Relaxed surfaces of AgSb2HgKBa3 (Pmm2)

Miller indices refer to the conventional cell with roughly a = 6.0 Å, b = 6.0 Å, c = 8.6 Å. A slab's termination, or an adsorbate's site, needn't be the most stable one. Unless it was free, the lattice is the bulk crystal's, which may come from another functional.

A (011) slab (6 Ag, 18 Ba, 6 Hg, 6 K and 12 Sb atoms), relaxed in r2SCAN with the first 20 atoms held:
48
Lattice="10.2598 0 0 0 11.6879 0 0 0 30.317" pbc="T T F"
Ag 6.85 0 12.732
Ag 6.85 5.844 12.732
Hg 1.69 2.922 12.753
Hg 1.69 8.766 12.753
Ba 5.184 2.922 13.907
Ba 5.184 8.766 13.907
Ba 10.128 0 14.038
Ba 10.128 5.844 14.038
Sb 3.356 0 15.196
Sb 8.53 2.922 15.165
Sb 3.356 5.844 15.196
Sb 8.53 8.766 15.165
K 6.837 0 16.358
Ba 1.605 2.922 16.43
K 6.837 5.844 16.358
Ba 1.605 8.766 16.43
Ag 10.257 0 17.564
Hg 5.097 2.922 17.585
Ag 10.257 5.844 17.564
Hg 5.097 8.766 17.585
Ag 3.402 0.009 7.854
Hg 8.547 8.808 8.126
Ba 1.834 8.958 9.122
Ba 1.853 2.728 9.151
Ba 6.535 11.67 9.248
Ba 6.768 5.865 9.352
Sb 0.016 5.845 10.203
Sb 5.118 2.986 10.306
Sb 5.096 8.704 10.322
Sb 10.131 11.685 10.329
K 3.434 0 11.602
Ba 8.467 2.931 11.604
K 3.383 5.842 11.599
Ba 8.468 8.759 11.657
Ba 8.595 2.906 18.737
Ba 8.597 8.785 18.75
Ba 3.312 0.01 18.77
Ba 3.244 5.834 18.864
Sb 6.775 5.844 19.937
Sb 1.727 2.867 20.002
Sb 1.758 8.821 19.966
Sb 6.626 -0.001 20.137
Ba 4.992 8.584 21.344
K 10.219 11.652 21.278
Ba 4.997 3.109 21.384
K 0.081 5.884 21.378
Hg 8.5 2.936 22.297
Ag 3.366 5.858 22.401

A (011) slab (3 Ag, 9 Ba, 3 Hg, 3 K and 6 Sb atoms), relaxed in r2SCAN with the first 8 atoms held:
24
Lattice="5.8439 0 0 0 10.2598 0 0 0 29.1617" pbc="T T F"
Ag 0 6.85 12.732
Hg 2.922 1.69 12.753
Ba 2.922 5.184 13.907
Ba 0 10.128 14.038
Sb 0 3.356 15.196
Sb 2.922 8.53 15.165
Ba 2.922 1.605 16.43
K 0 6.837 16.358
Ag 0 3.383 7.944
Hg 2.922 8.591 8.118
Ba 2.922 1.976 8.968
Ba 0 6.551 9.184
Sb 0 10.173 10.345
Sb 2.922 5.146 10.435
K 0 3.379 11.53
Ba 2.922 8.49 11.61
Hg 2.922 5.114 17.601
Ag 0 10.224 17.559
Ba 0 3.252 18.732
Ba 2.922 8.621 18.719
Sb 2.922 1.79 20.089
Sb 0 6.663 20.13
Ba 2.922 5.063 21.19
K 0 10.22 21.203

A (101) slab (3 Ag, 9 Ba, 3 Hg, 3 K and 6 Sb atoms), relaxed in r2SCAN with the first 8 atoms held:
24
Lattice="5.9123 0 0 0 10.2206 0 0 0 29.0033" pbc="T T F"
K 2.956 8.566 12.694
Ba 0 3.558 12.765
Sb 0 0.13 13.938
Sb 2.956 5.196 13.907
Ba 0 6.845 15.056
Ba 2.956 1.921 15.187
Ag 0 3.502 16.288
Hg 2.956 8.642 16.309
K 2.956 1.794 7.771
Ba 0 6.802 8.12
Sb 2.956 8.558 8.894
Sb 0 3.439 9.172
Ba 2.956 5.278 10.419
Ba 0 10.192 10.35
Hg 2.956 1.792 11.451
Ag 0 6.868 11.49
K 2.956 5.254 17.428
Ba 0 0.183 17.579
Sb 2.956 1.843 18.689
Sb 0 7.032 18.712
Ba 0 3.527 19.752
Ba 2.956 8.852 20.194
Hg 2.956 5.307 20.83
Ag 0 0.276 20.951

A (010) slab (3 Ag, 9 Ba, 3 Hg, 3 K and 6 Sb atoms), relaxed in r2SCAN with the first 8 atoms held:
24
Lattice="5.8439 0 0 0 8.385 0 0 0 30.5807" pbc="T T F"
Ag 0 0.044 13.812
Ba 2.922 2.012 13.812
Sb 0 4.154 13.812
Ba 2.922 6.39 13.812
Sb 2.922 0.015 16.768
Ba 0 1.97 16.768
Hg 2.922 4.2 16.768
K 0 6.329 16.768
Ba 2.922 2.095 7.749
Ag 0 0.016 7.891
Ba 2.922 6.284 8.016
Sb 0 4.158 8.098
Sb 2.922 0.068 10.759
Hg 2.922 4.134 10.817
Ba 0 1.991 10.876
K 0 6.364 10.925
Ag 0 0.033 19.746
Ba 2.922 2.019 19.658
Sb 0 4.203 19.811
Ba 2.922 6.413 19.767
Sb 2.922 0.088 22.601
Ba 0 1.879 22.562
Hg 2.922 4.103 22.564
K 0 6.375 22.841

A (100) slab (3 Ag, 9 Ba, 3 Hg, 3 K and 6 Sb atoms), relaxed in r2SCAN with the first 8 atoms held:
24
Lattice="5.9123 0 0 0 8.385 0 0 0 30.4099" pbc="T T F"
Ba 0 1.995 13.744
Hg 2.956 4.185 13.744
Ba 0 6.373 13.744
Sb 2.956 8.37 13.744
K 2.956 2.056 16.666
Sb 0 4.231 16.666
Ba 2.956 6.415 16.666
Ag 0 8.341 16.666
Sb 2.956 8.376 7.83
Hg 2.956 4.167 7.92
Ba 0 6.444 7.881
Ba 0 1.929 8.114
Sb 0 4.269 10.719
Ba 2.956 6.431 10.808
Ag 0 8.279 10.799
K 2.956 2.063 10.854
Ba 0 6.397 19.523
Ba 0 2.004 19.63
Hg 2.956 4.185 19.742
Sb 2.956 8.36 19.679
Sb 0 4.313 22.269
Ag 0 8.236 22.416
Ba 2.956 6.282 22.604
K 2.956 2.099 22.774

A (100) slab (6 Ag, 18 Ba, 6 Hg, 6 K and 12 Sb atoms), relaxed in r2SCAN:
48
Lattice="5.9123 0 0 0 16.7701 0 0 0 33.3318" pbc="T T F"
K 2.956 2.085 7.716
Ba 2.956 6.518 7.831
Ag 0 8.237 8.063
Sb 0 4.252 8.226
Sb 2.956 0.011 10.647
Hg 2.956 4.202 10.581
Sb 2.956 8.311 10.848
Ba 0 10.188 10.847
Ba 0 14.899 10.772
Ba 0 6.322 10.946
Hg 2.956 12.525 10.909
Ba 0 2.135 11.011
Sb 0 12.638 13.497
K 2.956 2.087 13.709
K 2.956 10.418 13.742
Ba 2.956 14.85 13.664
Ag 0 16.747 13.714
Ba 2.956 6.368 13.752
Ag 0 8.277 13.8
Sb 0 4.232 14.002
Ba 0 14.746 16.531
Hg 2.956 4.194 16.632
Ba 0 10.387 16.558
Sb 2.956 16.75 16.62
Sb 2.956 8.365 16.712
Hg 2.956 12.579 16.699
Ba 0 2.002 16.774
Ba 0 6.361 16.801
Sb 0 12.617 19.329
Ag 0 16.662 19.532
K 2.956 2.033 19.59
Ag 0 8.362 19.618
K 2.956 10.472 19.623
Ba 2.956 14.753 19.58
Ba 2.956 6.465 19.668
Sb 0 4.253 19.834
Ba 0 10.521 22.32
Hg 2.956 4.14 22.423
Ba 0 14.707 22.385
Ba 0 1.803 22.485
Sb 2.956 16.696 22.484
Ba 0 6.514 22.56
Sb 2.956 8.397 22.684
Hg 2.956 12.587 22.751
Sb 0 12.637 25.106
Ag 0 16.622 25.269
Ba 2.956 14.903 25.501
K 2.956 10.47 25.616

A (010) slab (6 Ag, 18 Ba, 6 Hg, 6 K and 12 Sb atoms), relaxed in r2SCAN:
48
Lattice="5.8439 0 0 0 16.7701 0 0 0 33.5368" pbc="T T F"
Ba 2.922 10.149 7.815
Ag 0 8.533 7.876
Sb 0 12.626 8.148
Ba 2.922 14.558 8.163
K 0 6.488 10.546
Sb 2.922 0.019 10.767
Hg 2.922 12.403 10.847
Ba 0 1.831 10.888
Hg 2.922 4.159 10.905
Sb 2.922 8.576 10.948
Ba 0 10.432 10.937
K 0 14.63 11.092
Sb 0 4.186 13.565
Ba 2.922 6.464 13.738
Ag 0 0.035 13.834
Ba 2.922 2.017 13.783
Ag 0 8.482 13.818
Ba 2.922 14.748 13.784
Ba 2.922 10.448 13.932
Sb 0 12.578 14.027
K 0 6.337 16.63
Ba 0 1.989 16.685
Hg 2.922 4.265 16.718
Sb 2.922 16.767 16.691
Sb 2.922 8.382 16.846
Hg 2.922 12.65 16.819
Ba 0 10.374 16.852
K 0 14.722 16.907
Sb 0 4.193 19.51
Ba 2.922 2.063 19.605
Ag 0 0.097 19.719
Ag 0 8.42 19.703
Ba 2.922 6.363 19.753
Ba 2.922 10.402 19.754
Ba 2.922 14.849 19.798
Sb 0 12.571 19.972
K 0 6.245 22.445
Sb 2.922 0.191 22.589
Ba 0 2.047 22.6
Ba 0 10.216 22.649
Hg 2.922 12.544 22.632
Hg 2.922 4.018 22.689
Sb 2.922 8.404 22.77
K 0 14.873 22.991
Sb 0 4.241 25.388
Ba 2.922 6.173 25.374
Ag 0 0.148 25.661
Ba 2.922 1.764 25.722
